Relaxed structures from a DFT study of hexafluoroacetylacetone (enol) adsorbed on bare bixbyite Y2O3(111)

They can include metastable forms and reference structures, such as a clean host or a free molecule. Learned potentials proposed many of the starting structures, and made any amorphous part.

A slab (C5F6H2O74Y48), relaxed in r2SCAN+rVV10 with the first 40 atoms held:
135
Lattice="14.9658 0 0 -7.4829 12.9608 0 0 0 29" pbc="T T F"
O -0.028 6.558 5
O -1.793 9.699 5
O 1.81 9.658 5.001
O 3.585 6.307 5.317
O -3.818 6.697 5.316
O 0.222 12.912 5.317
O 9.199 3.11 5.449
O 7.665 6.412 5.45
O 10.955 0.029 5.457
O 5.573 3.434 5.451
O 2.027 3.454 5.459
O 9.457 9.473 5.458
Y 7.277 2.026 5.811
Y 9.565 5.29 5.811
Y 5.596 5.64 5.811
Y -0.003 8.639 5.75
Y -1.866 5.791 5.893
Y 3.393 8.45 5.894
Y -1.538 11.675 5.894
Y 11.103 2.109 6.04
Y 3.754 2.286 6.041
Y 1.62 5.535 6.039
Y 7.582 8.562 6.041
Y -3.504 8.785 6.039
Y 1.873 11.597 6.039
Y 0.318 2.337 6.259
Y -5.621 11.512 6.259
Y 5.294 12.068 6.259
O 1.976 0.774 6.368
O 13.301 1.325 6.368
O 7.161 10.857 6.368
O 5.379 0.816 6.641
O 11.563 4.25 6.64
O 5.496 7.889 6.642
O -0.355 4.382 6.806
O 3.86 10.463 6.805
O -3.515 11.072 6.805
O -1.696 7.598 7.076
O 1.743 7.694 7.076
O -0.058 10.624 7.076
O 7.552 2.278 7.972
O 5.687 5.281 7.97
O 9.21 5.409 7.969
O 10.993 1.893 8.21
O 3.616 2.477 8.22
O 7.821 8.58 8.214
O 0.275 2.099 8.435
O 2.009 5.125 8.353
O -4.033 8.657 8.368
O 2.034 12.138 8.354
O 5.506 12.158 8.443
O -5.804 11.664 8.452
Y 5.569 1.339 8.809
Y 13.133 1.406 8.818
Y 10.996 4.167 8.794
Y 5.844 7.453 8.821
Y 7.174 10.667 8.824
Y 2.114 0.897 8.893
Y 0.002 4.321 9.012
Y 7.485 4.323 8.996
Y -3.734 10.796 9.023
Y 3.733 10.794 9.012
Y 9.103 1.179 9.219
Y 3.957 4.487 9.201
Y 1.828 7.227 9.213
Y 9.394 7.304 9.216
Y -2.105 7.74 9.223
Y 0.306 10.93 9.2
O -0.278 6.487 9.637
O 1.975 9.457 9.579
O -1.678 9.94 9.605
O 12.923 3.501 9.652
O 5.455 9.469 9.681
O -3.464 12.958 9.706
O 7.133 0.066 9.821
O 11.336 6.152 9.815
O 3.971 6.731 9.844
O 5.776 3.244 10.027
O 9.278 3.365 10.046
O 7.415 6.354 10.046
O 13.273 0.967 10.98
O 7.546 10.99 10.963
O 1.637 1.114 11.059
O 0.293 4.114 11.194
O -3.959 10.52 11.235
O 3.625 11.132 11.224
O 3.423 4.372 11.345
O 9.472 0.741 11.383
O 9.585 7.827 11.38
O 1.674 7.348 11.567
O -1.943 7.839 11.678
O 0.32 10.75 11.66
Y 2.175 9.525 11.766
Y -1.852 10.063 11.788
Y -1.714 3.144 11.883
Y -0.232 6.22 11.872
Y 7.38 0.068 11.993
Y 11.223 6.38 11.984
Y 3.786 6.504 12.048
Y 5.592 9.971 11.989
Y -3.967 12.83 12.005
Y 11.575 0.178 12.122
Y 9.036 9.903 12.134
Y 1.978 3 12.235
Y 9.367 3.007 12.21
Y 5.461 3.369 12.188
Y 7.678 6.609 12.212
Y 7.503 12.873 12.239
O -2.058 5.155 12.527
O 3.909 1.956 12.646
O 7.323 2.226 12.585
O 9.392 5.211 12.572
O 5.752 5.546 12.579
O 3.996 8.596 12.578
O -1.974 12.114 12.587
O 11.376 2.324 12.691
O 7.264 8.688 12.705
O -5.689 11.882 13.022
O 5.675 11.93 13.003
O -0.148 2.134 13.334
O 1.397 4.957 13.605
F -0.166 7.099 14.285
O 1.696 2.159 14.559
C 0.264 2.402 14.617
C 0.593 4.872 14.633
F -0.056 0.107 15.115
C -0.009 3.779 15.151
C 0.32 6.224 15.262
H 2.129 2.497 15.353
C -0.321 1.339 15.569
F 13.317 1.467 15.68
F 1.439 6.803 15.713
H -0.697 3.886 15.976
F -0.58 6.235 16.238
F 0.209 1.442 16.802

A slab (C5F6H2O74Y48), relaxed in r2SCAN+rVV10 with the first 40 atoms held:
135
Lattice="14.9658 0 0 -7.4829 12.9608 0 0 0 29" pbc="T T F"
O -0.028 6.558 5
O -1.793 9.699 5
O 1.81 9.658 5.001
O 3.585 6.307 5.317
O -3.818 6.697 5.316
O 0.222 12.912 5.317
O 9.199 3.11 5.449
O 7.665 6.412 5.45
O 10.955 0.029 5.457
O 5.573 3.434 5.451
O 2.027 3.454 5.459
O 9.457 9.473 5.458
Y 7.277 2.026 5.811
Y 9.565 5.29 5.811
Y 5.596 5.64 5.811
Y -0.003 8.639 5.75
Y -1.866 5.791 5.893
Y 3.393 8.45 5.894
Y -1.538 11.675 5.894
Y 11.103 2.109 6.04
Y 3.754 2.286 6.041
Y 1.62 5.535 6.039
Y 7.582 8.562 6.041
Y -3.504 8.785 6.039
Y 1.873 11.597 6.039
Y 0.318 2.337 6.259
Y -5.621 11.512 6.259
Y 5.294 12.068 6.259
O 1.976 0.774 6.368
O 13.301 1.325 6.368
O 7.161 10.857 6.368
O 5.379 0.816 6.641
O 11.563 4.25 6.64
O 5.496 7.889 6.642
O -0.355 4.382 6.806
O 3.86 10.463 6.805
O -3.515 11.072 6.805
O -1.696 7.598 7.076
O 1.743 7.694 7.076
O -0.058 10.624 7.076
O 7.554 2.285 7.969
O 5.683 5.273 7.969
O 9.211 5.398 7.976
O 11.001 1.895 8.217
O 3.62 2.482 8.204
O 7.82 8.575 8.213
O 0.285 2.109 8.443
O 1.995 5.138 8.357
O -4.053 8.653 8.352
O -5.808 11.651 8.441
O 2.046 12.135 8.368
O 5.511 12.154 8.44
Y 2.14 0.88 8.811
Y 5.585 1.334 8.808
Y 13.132 1.401 8.844
Y 11.012 4.157 8.81
Y 5.849 7.446 8.803
Y 7.169 10.67 8.825
Y 0 4.333 9.019
Y 7.478 4.318 9.007
Y -3.739 10.796 9.011
Y 3.733 10.791 9.04
Y 9.095 1.181 9.209
Y 3.941 4.477 9.196
Y 1.827 7.265 9.215
Y 9.385 7.296 9.221
Y -2.143 7.761 9.198
Y 0.313 10.922 9.219
O -0.29 6.54 9.603
O 1.999 9.463 9.642
O -1.699 9.942 9.579
O -2.01 3.493 9.692
O 5.46 9.451 9.672
O -3.449 12.95 9.669
O 7.147 0.072 9.809
O 11.336 6.145 9.82
O 3.956 6.725 9.798
O 5.75 3.238 10.034
O 9.274 3.367 10.049
O 7.408 6.352 10.047
O 1.684 1.061 10.945
O 13.197 0.892 10.996
O 7.492 11.005 10.979
O 0.346 4.271 11.235
O -3.982 10.53 11.217
O 3.717 11.152 11.278
O 9.465 0.757 11.38
O 3.389 4.361 11.352
O 9.588 7.828 11.382
O 0.279 10.745 11.576
O 1.646 7.333 11.714
O -1.994 7.864 11.661
Y -0.324 6.322 11.787
Y -1.86 10.085 11.763
Y 2.188 9.585 11.912
Y 5.622 9.91 11.949
Y 7.377 0.057 12.015
Y -1.628 3.125 11.991
Y 11.206 6.36 11.993
Y 3.825 6.49 11.968
Y -3.965 12.824 11.974
Y 11.456 0.253 12.14
Y 1.872 2.875 12.138
Y 9.024 9.934 12.127
Y 0.077 0.066 12.196
Y 9.333 3.028 12.216
Y 5.396 3.341 12.201
Y 7.674 6.599 12.212
O 4.057 8.54 12.437
O 7.285 2.232 12.546
O -1.993 12.127 12.543
O -2.034 5.19 12.583
O 9.378 5.215 12.582
O 5.753 5.512 12.562
O 3.804 1.945 12.708
O 11.356 2.375 12.685
O 7.28 8.678 12.673
O 0.029 2.087 13.013
O -5.698 11.927 12.993
O 5.726 12.011 13.255
O 2.387 10.565 14.063
H 4.106 9.939 14.33
O 5.052 10.18 14.421
F 0.38 12.352 14.373
C 5.18 11.583 14.468
C 2.663 11.696 14.617
C 3.882 12.282 14.788
C 1.461 12.414 15.227
H 11.43 0.266 15.311
F 7.343 11.19 15.365
F 9.145 0.75 15.478
F 13.992 0.213 15.629
C 6.209 11.864 15.585
F 1.063 11.823 16.352
F 5.74 11.508 16.789

A slab (C5F6H2O74Y48), relaxed in r2SCAN+rVV10 with the first 40 atoms held:
135
Lattice="14.9658 0 0 -7.4829 12.9608 0 0 0 29" pbc="T T F"
O -0.028 6.558 5
O -1.793 9.699 5
O 1.81 9.658 5.001
O 3.585 6.307 5.317
O -3.818 6.697 5.316
O 0.222 12.912 5.317
O 9.199 3.11 5.449
O 7.665 6.412 5.45
O 10.955 0.029 5.457
O 5.573 3.434 5.451
O 2.027 3.454 5.459
O 9.457 9.473 5.458
Y 7.277 2.026 5.811
Y 9.565 5.29 5.811
Y 5.596 5.64 5.811
Y -0.003 8.639 5.75
Y -1.866 5.791 5.893
Y 3.393 8.45 5.894
Y -1.538 11.675 5.894
Y 11.103 2.109 6.04
Y 3.754 2.286 6.041
Y 1.62 5.535 6.039
Y 7.582 8.562 6.041
Y -3.504 8.785 6.039
Y 1.873 11.597 6.039
Y 0.318 2.337 6.259
Y -5.621 11.512 6.259
Y 5.294 12.068 6.259
O 1.976 0.774 6.368
O 13.301 1.325 6.368
O 7.161 10.857 6.368
O 5.379 0.816 6.641
O 11.563 4.25 6.64
O 5.496 7.889 6.642
O -0.355 4.382 6.806
O 3.86 10.463 6.805
O -3.515 11.072 6.805
O -1.696 7.598 7.076
O 1.743 7.694 7.076
O -0.058 10.624 7.076
O 7.553 2.276 7.976
O 5.686 5.275 7.969
O 9.203 5.396 7.966
O 10.997 1.894 8.209
O 3.621 2.479 8.22
O 7.812 8.583 8.206
O 0.288 2.103 8.435
O 2.009 5.12 8.362
O -4.043 8.666 8.351
O -5.807 11.654 8.445
O 2.036 12.133 8.359
O 5.503 12.15 8.442
Y 5.576 1.337 8.812
Y 13.137 1.402 8.808
Y 11.012 4.18 8.808
Y 5.848 7.455 8.807
Y 7.17 10.664 8.824
Y 2.124 0.879 8.852
Y 0.001 4.328 9.029
Y 7.49 4.319 9.005
Y -3.737 10.79 9.019
Y 3.731 10.787 9.016
Y 9.112 1.182 9.221
Y 3.964 4.487 9.198
Y 1.809 7.22 9.214
Y 9.384 7.305 9.197
Y -2.123 7.742 9.214
Y 0.305 10.93 9.202
O 12.951 3.479 9.64
O -0.29 6.5 9.614
O 1.969 9.444 9.593
O -1.682 9.947 9.602
O 5.452 9.464 9.684
O -3.457 12.948 9.69
O 7.14 0.067 9.825
O 11.305 6.186 9.79
O 3.969 6.738 9.816
O 5.769 3.243 10.04
O 7.403 6.353 10.038
O 9.29 3.366 10.05
O 13.264 0.95 10.97
O 1.639 1.068 11.004
O 7.541 10.983 10.964
O -3.965 10.52 11.238
O 3.62 11.125 11.231
O 0.331 4.168 11.265
O 9.54 7.85 11.348
O 9.48 0.746 11.385
O 3.422 4.388 11.364
O 1.671 7.309 11.619
O -1.966 7.868 11.676
O 0.324 10.75 11.664
Y 2.17 9.515 11.776
Y -1.851 10.078 11.787
Y -1.69 3.106 11.886
Y -0.33 6.275 11.882
Y 7.391 0.076 11.996
Y 11.17 6.429 11.996
Y 3.844 6.535 11.994
Y 5.594 9.981 11.993
Y -3.965 12.8 11.99
Y 11.572 0.17 12.128
Y 1.996 2.919 12.125
Y 9.024 9.903 12.144
Y 9.387 3.016 12.218
Y 5.459 3.361 12.205
O -2.174 5.12 12.212
Y 7.669 6.616 12.206
Y 7.5 12.869 12.231
O 3.894 1.929 12.626
O 7.334 2.236 12.578
O 9.367 5.222 12.567
O 5.759 5.539 12.566
O 4.001 8.605 12.575
O -1.969 12.126 12.575
O 11.393 2.304 12.718
O 7.252 8.693 12.716
O -5.698 11.889 13.023
O 5.684 11.936 13.018
O 0.009 2.064 13.287
O -0.131 5.729 14.193
O 1.339 3.659 14.293
H 0.973 4.599 14.291
F -2.703 6.716 14.435
C 0.188 2.804 14.459
C -1.062 4.955 14.698
C -1.011 3.612 14.851
F 1.712 1.172 15.255
H 13.119 3.077 15.278
C -2.27 5.694 15.262
F 11.636 4.915 15.472
C 0.583 1.817 15.578
F -0.383 0.899 15.75
F -1.957 6.298 16.415
F 0.779 2.437 16.747

A slab (C5F6H2O74Y48), relaxed in r2SCAN+rVV10 with the first 40 atoms held:
135
Lattice="14.9658 0 0 -7.4829 12.9608 0 0 0 29" pbc="T T F"
O -0.028 6.558 5
O -1.793 9.699 5
O 1.81 9.658 5.001
O 3.585 6.307 5.317
O -3.818 6.697 5.316
O 0.222 12.912 5.317
O 9.199 3.11 5.449
O 7.665 6.412 5.45
O 10.955 0.029 5.457
O 5.573 3.434 5.451
O 2.027 3.454 5.459
O 9.457 9.473 5.458
Y 7.277 2.026 5.811
Y 9.565 5.29 5.811
Y 5.596 5.64 5.811
Y -0.003 8.639 5.75
Y -1.866 5.791 5.893
Y 3.393 8.45 5.894
Y -1.538 11.675 5.894
Y 11.103 2.109 6.04
Y 3.754 2.286 6.041
Y 1.62 5.535 6.039
Y 7.582 8.562 6.041
Y -3.504 8.785 6.039
Y 1.873 11.597 6.039
Y 0.318 2.337 6.259
Y -5.621 11.512 6.259
Y 5.294 12.068 6.259
O 1.976 0.774 6.368
O 13.301 1.325 6.368
O 7.161 10.857 6.368
O 5.379 0.816 6.641
O 11.563 4.25 6.64
O 5.496 7.889 6.642
O -0.355 4.382 6.806
O 3.86 10.463 6.805
O -3.515 11.072 6.805
O -1.696 7.598 7.076
O 1.743 7.694 7.076
O -0.058 10.624 7.076
O 7.564 2.282 7.978
O 5.682 5.271 7.973
O 9.21 5.4 7.977
O 11 1.909 8.217
O 3.624 2.481 8.211
O 7.823 8.569 8.211
O 2.005 5.131 8.354
O -4.052 8.652 8.357
O -5.803 11.649 8.436
O 2.04 12.138 8.364
O 5.513 12.157 8.444
O 0.271 2.105 8.45
Y 2.131 0.876 8.825
Y 5.588 1.329 8.812
Y 11.01 4.167 8.8
Y 5.851 7.455 8.806
Y 7.172 10.665 8.824
Y 13.107 1.39 8.883
Y 0.006 4.331 8.998
Y 7.474 4.319 9.004
Y -3.742 10.797 9.016
Y 3.734 10.795 9.028
Y 9.123 1.179 9.233
Y 3.947 4.474 9.208
Y 1.835 7.248 9.212
Y 9.383 7.298 9.226
Y -2.14 7.765 9.2
Y 0.31 10.918 9.215
O -0.291 6.532 9.602
O 1.986 9.45 9.617
O -1.699 9.943 9.591
O -2.006 3.516 9.675
O 5.454 9.46 9.667
O -3.447 12.947 9.673
O 7.167 0.073 9.824
O 11.335 6.148 9.82
O 3.969 6.726 9.807
O 5.754 3.234 10.047
O 9.273 3.384 10.071
O 7.408 6.353 10.055
O 1.667 1.041 10.951
O 7.534 10.983 10.951
O 13.057 0.978 11.056
O 0.352 4.258 11.226
O -3.982 10.53 11.232
O 3.651 11.147 11.232
O 9.508 0.835 11.414
O 3.394 4.364 11.375
O 9.586 7.815 11.396
O 0.278 10.738 11.597
O 1.676 7.296 11.658
O -1.988 7.855 11.664
Y -0.316 6.326 11.781
Y -1.87 10.088 11.784
Y -1.533 3.128 11.916
Y 2.201 9.541 11.859
Y 7.396 0.042 12.008
Y 11.21 6.351 11.988
Y 3.854 6.514 11.977
Y 5.621 9.984 11.978
Y -3.999 12.812 11.981
Y 1.871 2.838 12.139
Y 9.016 9.928 12.139
Y 9.251 3.014 12.219
Y 5.368 3.341 12.209
Y 7.678 6.61 12.222
Y 11.459 0.046 12.35
Y 7.451 12.953 12.281
O 4.05 8.574 12.519
O -1.988 12.155 12.534
O 7.263 2.216 12.569
O -2.026 5.166 12.574
O 9.383 5.196 12.594
O 5.765 5.505 12.576
O 3.794 1.933 12.729
O 7.269 8.681 12.714
O 11.42 2.481 12.9
O 0.021 2.083 13.028
O -5.717 11.908 13.028
O 5.691 11.898 13.066
H 11.446 2.659 13.847
O 2.221 10.995 13.812
F 0.758 8.87 14.054
O 10.091 0.716 14.373
F -1.006 10.07 14.446
C 1.15 11.201 14.415
C 0.308 9.945 14.753
C 8.961 0.604 14.871
C 0.65 12.424 14.877
F 8.883 2.979 14.989
H -0.317 12.463 15.36
C 8.461 1.855 15.627
F 7.138 1.924 15.748
F 0.384 9.639 16.044
F 8.996 1.886 16.854

A slab (C5F6H2O74Y48), relaxed in r2SCAN+rVV10 with the first 40 atoms held:
135
Lattice="14.9658 0 0 -7.4829 12.9608 0 0 0 29" pbc="T T F"
O -0.028 6.558 5
O -1.793 9.699 5
O 1.81 9.658 5.001
O 3.585 6.307 5.317
O -3.818 6.697 5.316
O 0.222 12.912 5.317
O 9.199 3.11 5.449
O 7.665 6.412 5.45
O 10.955 0.029 5.457
O 5.573 3.434 5.451
O 2.027 3.454 5.459
O 9.457 9.473 5.458
Y 7.277 2.026 5.811
Y 9.565 5.29 5.811
Y 5.596 5.64 5.811
Y -0.003 8.639 5.75
Y -1.866 5.791 5.893
Y 3.393 8.45 5.894
Y -1.538 11.675 5.894
Y 11.103 2.109 6.04
Y 3.754 2.286 6.041
Y 1.62 5.535 6.039
Y 7.582 8.562 6.041
Y -3.504 8.785 6.039
Y 1.873 11.597 6.039
Y 0.318 2.337 6.259
Y -5.621 11.512 6.259
Y 5.294 12.068 6.259
O 1.976 0.774 6.368
O 13.301 1.325 6.368
O 7.161 10.857 6.368
O 5.379 0.816 6.641
O 11.563 4.25 6.64
O 5.496 7.889 6.642
O -0.355 4.382 6.806
O 3.86 10.463 6.805
O -3.515 11.072 6.805
O -1.696 7.598 7.076
O 1.743 7.694 7.076
O -0.058 10.624 7.076
O 7.553 2.294 7.971
O 5.683 5.27 7.971
O 9.209 5.4 7.976
O 11.005 1.898 8.214
O 3.618 2.487 8.207
O 7.824 8.572 8.208
O 1.994 5.134 8.368
O -4.053 8.659 8.361
O -5.805 11.651 8.443
O 2.042 12.142 8.359
O 5.514 12.148 8.436
O 0.278 2.101 8.451
Y 2.141 0.88 8.814
Y 5.58 1.348 8.808
Y 11.017 4.16 8.809
Y 5.858 7.438 8.793
Y 7.172 10.667 8.807
Y 13.121 1.388 8.867
Y -0.006 4.332 9.031
Y 7.481 4.319 9.014
Y -3.727 10.797 9.023
Y 3.72 10.791 9.025
Y 9.106 1.189 9.206
Y 3.94 4.486 9.21
Y 1.827 7.262 9.225
Y 9.39 7.296 9.22
Y -2.135 7.765 9.207
Y 0.303 10.934 9.215
O -0.292 6.531 9.613
O 1.982 9.469 9.644
O -1.699 9.946 9.592
O 12.949 3.479 9.712
O 5.462 9.442 9.665
O -3.446 12.956 9.686
O 7.145 0.101 9.809
O 11.33 6.147 9.819
O 3.976 6.738 9.803
O 5.743 3.249 10.041
O 9.284 3.373 10.051
O 7.412 6.356 10.055
O 13.15 0.855 11.026
O 1.682 1.056 10.951
O 7.5 10.996 10.959
O -3.964 10.541 11.246
O 3.738 11.145 11.226
O 0.339 4.269 11.251
O 9.475 0.767 11.371
O 3.39 4.387 11.379
O 9.577 7.836 11.389
O 0.276 10.811 11.526
O 1.692 7.312 11.626
O -1.993 7.853 11.621
Y -0.309 6.342 11.806
Y -1.838 10.079 11.802
Y 2.151 9.592 11.911
Y 5.598 9.918 11.888
Y 7.388 0.075 11.985
Y -1.651 3.11 12.007
Y 11.218 6.369 11.99
Y 3.835 6.534 11.971
Y -3.958 12.819 11.995
Y 1.863 2.876 12.14
Y 9.021 9.936 12.123
Y 0.057 0.055 12.169
Y 11.416 0.178 12.219
Y 9.346 3.025 12.22
Y 5.392 3.361 12.207
Y 7.683 6.611 12.218
O 7.286 2.252 12.536
O -2.033 5.189 12.583
O 9.383 5.22 12.588
O 5.76 5.535 12.576
O 4.033 8.605 12.554
O -1.969 12.14 12.589
O 3.802 1.951 12.715
O 11.351 2.332 12.732
O 7.256 8.703 12.712
O 0.018 2.066 13.021
O -5.72 11.923 13.013
O 5.71 11.899 13.251
O 2.362 11.451 13.642
O 0.591 9.1 13.751
H 5.802 11.755 14.196
F -2.134 9.442 14.415
C 0.186 9.753 14.732
C 1.749 11.655 14.72
F 8.896 1.017 14.806
F 10.91 0.3 15.188
C -1.126 9.202 15.324
C 0.716 10.92 15.3
C 9.61 0.023 15.396
F -1.073 7.881 15.487
H 0.262 11.305 16.2
F -1.5 9.759 16.47
F 9.374 0.07 16.702

A slab (C5F6H2O74Y48), relaxed in r2SCAN+rVV10 with the first 40 atoms held:
135
Lattice="14.9658 0 0 -7.4829 12.9608 0 0 0 29" pbc="T T F"
O -0.028 6.558 5
O -1.793 9.699 5
O 1.81 9.658 5.001
O 3.585 6.307 5.317
O -3.818 6.697 5.316
O 0.222 12.912 5.317
O 9.199 3.11 5.449
O 7.665 6.412 5.45
O 10.955 0.029 5.457
O 5.573 3.434 5.451
O 2.027 3.454 5.459
O 9.457 9.473 5.458
Y 7.277 2.026 5.811
Y 9.565 5.29 5.811
Y 5.596 5.64 5.811
Y -0.003 8.639 5.75
Y -1.866 5.791 5.893
Y 3.393 8.45 5.894
Y -1.538 11.675 5.894
Y 11.103 2.109 6.04
Y 3.754 2.286 6.041
Y 1.62 5.535 6.039
Y 7.582 8.562 6.041
Y -3.504 8.785 6.039
Y 1.873 11.597 6.039
Y 0.318 2.337 6.259
Y -5.621 11.512 6.259
Y 5.294 12.068 6.259
O 1.976 0.774 6.368
O 13.301 1.325 6.368
O 7.161 10.857 6.368
O 5.379 0.816 6.641
O 11.563 4.25 6.64
O 5.496 7.889 6.642
O -0.355 4.382 6.806
O 3.86 10.463 6.805
O -3.515 11.072 6.805
O -1.696 7.598 7.076
O 1.743 7.694 7.076
O -0.058 10.624 7.076
O 7.551 2.28 7.976
O 5.69 5.267 7.97
O 9.202 5.401 7.971
O 10.993 1.895 8.209
O 3.621 2.476 8.216
O 7.824 8.578 8.209
O 0.277 2.107 8.436
O 2.01 5.117 8.359
O -4.041 8.659 8.368
O 2.039 12.137 8.36
O 5.506 12.158 8.444
O -5.806 11.665 8.451
Y 5.574 1.335 8.809
Y 13.132 1.411 8.809
Y 10.994 4.164 8.794
Y 5.857 7.451 8.806
Y 7.171 10.663 8.816
Y 2.12 0.898 8.87
Y 0.001 4.338 9.027
Y 7.481 4.317 9.011
Y -3.732 10.793 9.03
Y 3.727 10.786 9.024
Y 9.105 1.177 9.22
Y 3.957 4.476 9.205
Y 1.831 7.227 9.212
Y 9.392 7.3 9.215
Y -2.114 7.742 9.224
Y 0.306 10.924 9.207
O -0.278 6.506 9.641
O 1.976 9.454 9.591
O -1.684 9.942 9.611
O 4.019 -0.001 9.708
O 12.928 3.507 9.668
O 5.457 9.462 9.687
O 7.138 0.073 9.819
O 11.323 6.143 9.805
O 3.997 6.718 9.805
O 5.761 3.234 10.048
O 9.28 3.36 10.054
O 7.414 6.353 10.051
O 13.259 0.966 10.962
O 1.646 1.144 11.029
O 7.553 10.974 10.953
O 0.307 4.148 11.228
O -3.958 10.523 11.25
O 3.624 11.12 11.247
O 9.48 0.746 11.388
O 3.41 4.373 11.375
O 9.579 7.822 11.384
O 1.744 7.307 11.517
O -2.004 7.834 11.624
O 0.311 10.76 11.612
Y 2.157 9.509 11.802
Y -1.835 10.051 11.807
Y -1.686 3.151 11.893
Y -0.256 6.307 11.907
Y 7.388 0.057 11.989
Y 11.218 6.366 11.972
Y 3.85 6.529 11.977
Y 5.593 9.978 11.996
Y -3.964 12.824 12.002
Y 11.577 0.178 12.122
Y 9.037 9.903 12.14
Y 1.939 2.984 12.224
Y 9.369 2.996 12.217
Y 5.434 3.347 12.215
Y 7.687 6.603 12.216
Y 7.503 12.882 12.175
O 7.314 2.221 12.586
O -2.049 5.164 12.551
O 9.389 5.2 12.578
O 5.77 5.519 12.58
O 4.007 8.597 12.589
O -1.973 12.118 12.583
O 3.841 1.949 12.703
O 11.395 2.323 12.711
O 7.263 8.687 12.714
O -5.704 11.905 13.022
O 5.701 11.951 13.014
O -0.019 2.069 13.264
O 1.154 5.216 13.678
O 0.126 7.982 13.688
H -0.196 2.067 14.21
F 1.787 10.137 14.392
C 0.853 7.988 14.703
F 2.892 3.671 14.849
C 1.572 5.633 14.788
C 1.517 6.922 15.322
C 1.052 9.397 15.293
F -0.111 10.032 15.437
C 2.216 4.535 15.648
H 2.035 7.11 16.249
F 1.261 3.826 16.27
F 1.705 9.436 16.447
F 3.068 4.985 16.567
